Relaxed structures from a DFT study of these cases:
- bis(cyclopentadienyl)dihydridomolybdenum adsorbed on β-Si3N4(0001) with 6.0 OH and 6.0 NH per nm²
- the reaction O-H* + MoCp2H2 → O-MoH2(C5H5)* + CpH (MoCp2H2 = bis(cyclopentadienyl)dihydridomolybdenum) on β-Si3N4(0001) with 6.0 OH and 6.0 NH per nm²
- the reaction O-H* + MoCp2H2 → O-MoH(C5H5)2* + H2 (MoCp2H2 = bis(cyclopentadienyl)dihydridomolybdenum) on β-Si3N4(0001) with 6.0 OH and 6.0 NH per nm²

They can include metastable forms and reference structures, such as a clean host or a free molecule. Learned potentials proposed many of the starting structures, and made any amorphous part.

A slab (C10H46MoN60O9Si45), relaxed in r2SCAN+rVV10 with the first 60 atoms held:
171
Lattice="13.1581 0 0 -6.5791 11.3953 0 0 0 30" pbc="T T F"
H 10.907 0.976 6
H 6.859 1.361 6
H 1.971 1.461 6
H 4.328 4.775 6
H 0.28 5.159 6
H 8.55 5.26 6
H -2.251 8.573 6
H 6.859 8.958 6
H 1.971 9.058 6
H 4.546 1.866 6.36
H -0.657 2.727 6.36
H 9.268 3.005 6.359
H -2.033 5.664 6.36
H 5.922 6.525 6.36
H 2.69 6.803 6.359
H 4.546 9.463 6.36
H -0.657 10.323 6.36
H -3.89 10.602 6.359
N 8.772 0 7.197
Si 10.487 0.212 7.197
Si 7.731 1.378 7.197
Si 1.52 2.207 7.197
N -0.203 2.392 7.197
N 4.609 2.426 7.197
N 8.752 2.779 7.197
N 2.193 3.798 7.197
Si 3.908 4.011 7.197
Si 1.152 5.177 7.197
Si 8.099 6.006 7.197
N -1.97 6.225 7.197
N 6.376 6.19 7.197
N 2.173 6.577 7.197
N -4.386 7.597 7.197
Si -2.672 7.809 7.197
Si 7.731 8.975 7.197
Si 1.52 9.804 7.197
N -0.203 9.989 7.197
N 4.609 10.023 7.197
N -4.406 10.375 7.197
N 4.386 0 8.649
N 10.985 1.02 8.649
N 1.97 1.372 8.649
N 6.782 1.406 8.649
Si 5.059 1.591 8.649
Si -1.152 2.42 8.649
Si 9.251 3.586 8.649
N -2.193 3.798 8.649
N 4.406 4.818 8.649
N 0.203 5.205 8.649
N 8.549 5.171 8.649
Si -1.52 5.39 8.649
Si 5.427 6.218 8.649
Si 2.672 7.384 8.649
N 4.386 7.597 8.649
N -2.173 8.617 8.649
N 1.97 8.969 8.649
N 6.782 9.003 8.649
Si 5.059 9.188 8.649
Si -1.152 10.017 8.649
Si -3.908 11.183 8.649
N 8.773 0.003 10.118
Si 10.493 0.199 10.097
Si 7.737 1.388 10.101
Si 1.504 2.207 10.098
N -0.221 2.398 10.099
N 4.614 2.407 10.102
N 8.764 2.789 10.095
N 2.192 3.797 10.125
Si 3.913 3.993 10.098
Si 1.162 5.191 10.098
Si 8.083 6.008 10.095
N -1.966 6.214 10.096
N 6.357 6.191 10.099
N 2.189 6.589 10.1
N 8.767 7.597 10.119
Si -2.671 7.803 10.112
Si 7.737 8.987 10.099
Si 1.51 9.806 10.098
N -0.218 9.994 10.104
N 4.62 10.008 10.099
N -4.399 10.389 10.098
N 10.998 0.994 11.55
N 8.519 5.169 11.543
N 1.998 8.993 11.538
N 1.934 1.372 11.553
N 6.797 1.42 11.558
Si 5.077 1.576 11.566
Si -1.168 2.41 11.558
Si 9.249 3.602 11.551
N 4.411 4.79 11.551
N 0.221 5.236 11.551
Si -1.501 5.397 11.555
Si 5.413 6.198 11.56
Si 2.674 7.41 11.557
N -2.192 8.596 11.57
N 6.799 9.024 11.553
Si 5.078 9.184 11.562
Si -1.164 9.988 11.572
Si -3.914 11.195 11.562
N -2.19 3.806 11.651
N 4.394 7.593 11.662
N -2.199 11.39 11.654
N -0.159 9.949 12.942
Si 10.463 0.22 13.013
Si 7.727 1.359 13.029
Si 1.526 2.22 13.013
N -0.176 2.436 12.968
N 4.561 2.444 12.967
N 8.779 2.723 12.95
Si 3.885 4.019 13.017
Si 1.151 5.17 13.018
Si 8.109 6.01 13.003
N -2.024 6.236 12.969
N 6.403 6.205 12.971
N 2.187 6.537 12.965
Si 7.731 8.945 13.021
Si 1.523 9.81 13.009
N 4.566 10.038 12.973
N -4.4 10.326 12.978
Si -2.676 7.842 13.077
N 2.187 11.391 13.15
N 2.185 3.801 13.166
N 8.764 7.583 13.154
H -2.546 5.581 13.548
H 4.112 1.824 13.64
H 9.552 2.626 13.608
H -0.478 3.162 13.618
H 2.959 6.448 13.625
H 6.108 6.94 13.614
H 4.081 9.416 13.62
H -3.61 10.186 13.613
H -0.689 9.59 13.744
H 1.88 0.391 14.126
H -0.601 5.779 14.135
H 11.847 1.411 14.212
H 8.448 4.194 14.172
H 5.268 5.209 14.21
H 1.839 8.03 14.231
H 5.997 9.541 14.209
O 10.935 1.088 14.316
O 2.02 1.345 14.302
H 6.066 2.072 14.25
O 4.357 4.883 14.32
O 8.615 5.147 14.3
O 0.149 5.175 14.31
O -2.177 8.693 14.328
O 6.73 8.909 14.314
O 2.027 8.979 14.328
O 6.806 1.455 14.363
H -1.779 11.303 14.588
H -2.563 6.075 15.429
C -1.767 11.111 15.648
H -3.985 9.402 15.925
H 0.295 10.275 15.939
H 2.811 0.427 16.291
C -2.647 6.64 16.337
H 8.346 7.123 16.333
C -0.683 10.494 16.338
Mo -2.434 9.025 16.431
C -2.83 11.354 16.54
C -3.848 7.213 16.805
H -0.556 6.661 17.08
C -1.581 6.979 17.187
C -1.117 10.346 17.69
C -2.447 10.86 17.81
C -3.551 7.922 18.011
C -2.145 7.768 18.248
H -0.515 9.959 18.495
H -4.27 8.397 18.659
H -3.043 10.898 18.708
H -1.616 8.118 19.118

A slab (C10H48MoN60O9Si45), relaxed in r2SCAN+rVV10 with the first 60 atoms held:
173
Lattice="13.1581 0 0 -6.5791 11.3953 0 0 0 30" pbc="T T F"
H 10.907 0.976 6
H 6.859 1.361 6
H 1.971 1.461 6
H 4.328 4.775 6
H 0.28 5.159 6
H 8.55 5.26 6
H -2.251 8.573 6
H 6.859 8.958 6
H 1.971 9.058 6
H 4.546 1.866 6.36
H -0.657 2.727 6.36
H 9.269 3.005 6.359
H -2.033 5.664 6.36
H 5.922 6.525 6.36
H 2.689 6.803 6.359
H 4.546 9.463 6.36
H -0.657 10.323 6.36
H -3.89 10.602 6.359
N 8.772 0 7.197
Si 10.487 0.212 7.197
Si 7.731 1.379 7.197
Si 1.52 2.207 7.197
N -0.203 2.392 7.197
N 4.609 2.426 7.197
N 8.752 2.779 7.197
N 2.193 3.798 7.197
Si 3.908 4.011 7.197
Si 1.152 5.177 7.197
Si 8.099 6.006 7.197
N -1.97 6.225 7.197
N 6.376 6.191 7.197
N 2.173 6.577 7.197
N -4.386 7.597 7.197
Si -2.672 7.809 7.197
Si 7.731 8.975 7.197
Si 1.52 9.804 7.197
N -0.203 9.989 7.197
N 4.609 10.023 7.197
N -4.406 10.375 7.197
N 4.386 0 8.649
N 10.985 1.02 8.649
N 1.97 1.372 8.649
N 6.783 1.406 8.649
Si 5.059 1.591 8.649
Si -1.152 2.42 8.649
Si 9.251 3.586 8.649
N -2.193 3.799 8.649
N 4.406 4.818 8.649
N 0.203 5.205 8.649
N 8.549 5.171 8.649
Si -1.52 5.389 8.649
Si 5.427 6.218 8.649
Si 2.672 7.384 8.649
N 4.386 7.597 8.649
N -2.173 8.617 8.649
N 1.97 8.969 8.649
N 6.782 9.003 8.649
Si 5.059 9.188 8.649
Si -1.152 10.017 8.649
Si -3.908 11.183 8.649
N 8.773 0 10.123
Si 10.494 0.198 10.098
Si 7.741 1.391 10.097
Si 1.509 2.212 10.099
N -0.218 2.397 10.101
N 4.616 2.413 10.097
N 8.77 2.789 10.099
N 2.193 3.803 10.118
Si 3.913 3.999 10.096
Si 1.159 5.191 10.098
Si 8.085 6.006 10.099
N -1.966 6.207 10.099
N 6.358 6.191 10.099
N 2.183 6.592 10.1
N -4.384 7.594 10.119
Si -2.664 7.797 10.102
Si 7.738 8.981 10.096
Si 1.501 9.807 10.098
N -0.223 9.995 10.102
N 4.613 10.004 10.099
N -4.398 10.386 10.098
N 1.96 1.391 11.55
N 6.802 1.432 11.549
N 4.415 4.795 11.548
N 0.218 5.23 11.549
N 6.789 8.98 11.537
N 11.002 0.992 11.551
Si 5.079 1.588 11.557
Si -1.159 2.404 11.566
Si 9.248 3.602 11.563
N 8.518 5.168 11.55
Si -1.505 5.391 11.565
Si 5.414 6.205 11.561
Si 2.66 7.405 11.563
N -2.165 8.593 11.554
N 1.939 8.975 11.551
Si 5.078 9.175 11.557
Si -1.174 10.006 11.566
Si -3.921 11.199 11.563
N 4.383 0.007 11.654
N -2.189 3.798 11.666
N 4.379 7.593 11.662
N -4.44 10.315 12.916
Si 10.474 0.216 13.016
Si 7.734 1.359 13.015
Si 1.546 2.214 13.016
N -0.162 2.421 12.983
N 4.57 2.446 12.966
N 8.766 2.73 12.97
Si 3.888 4.022 13.009
Si 1.148 5.165 13.015
Si 8.113 6.008 13.019
N -2.022 6.249 12.965
N 6.405 6.21 12.975
N 2.174 6.539 12.974
Si -2.699 7.836 13.03
Si 7.727 8.95 13.006
Si 1.531 9.817 13.018
N -0.17 10.022 12.97
N 4.564 10.031 12.965
N 2.19 3.808 13.144
N 8.776 0 13.151
N 8.763 7.587 13.152
H 4.078 1.815 13.599
H 9.54 2.632 13.627
H -0.454 3.169 13.614
H -2.487 5.627 13.627
H 2.946 6.445 13.633
H 6.11 6.938 13.626
H 4.092 9.409 13.623
H -0.482 10.727 13.638
H -4.1 10.692 13.792
O 2.121 1.311 14.24
H 11.869 1.418 14.163
H 6.012 1.955 14.224
H 8.449 4.218 14.228
H 5.27 5.208 14.214
H -0.574 5.757 14.224
H 1.863 8.035 14.241
H 6.01 9.559 14.208
O 10.963 1.085 14.309
O 6.751 1.33 14.318
O 4.36 4.877 14.321
O 0.158 5.123 14.314
O 8.628 5.168 14.322
O 6.748 8.933 14.316
H -1.299 8.973 14.258
O 2.052 8.984 14.322
O -2.209 8.652 14.352
H 2.062 1.615 15.184
H 4.204 0.272 15.636
H 4.282 2.962 16.015
H -5.838 10.864 15.952
H -0.48 1.809 16.52
H 1.905 2.506 16.526
C 4.201 0.792 16.581
C 4.281 2.199 16.78
C -5.877 11.351 16.914
C 0.031 1.171 17.223
Mo 2.307 1.369 17.72
C 4.205 0.184 17.875
H -2.385 10.518 18.065
C -5.349 10.845 18.143
C 4.327 2.456 18.171
H -4.817 9.914 18.256
H 2.03 2.818 18.52
C 0.146 1.417 18.612
H 4.374 3.432 18.625
C 4.274 1.218 18.864
H -0.251 2.272 19.133
C 0.893 0.36 19.196
H 4.326 1.087 19.932
H 1.121 0.25 20.244
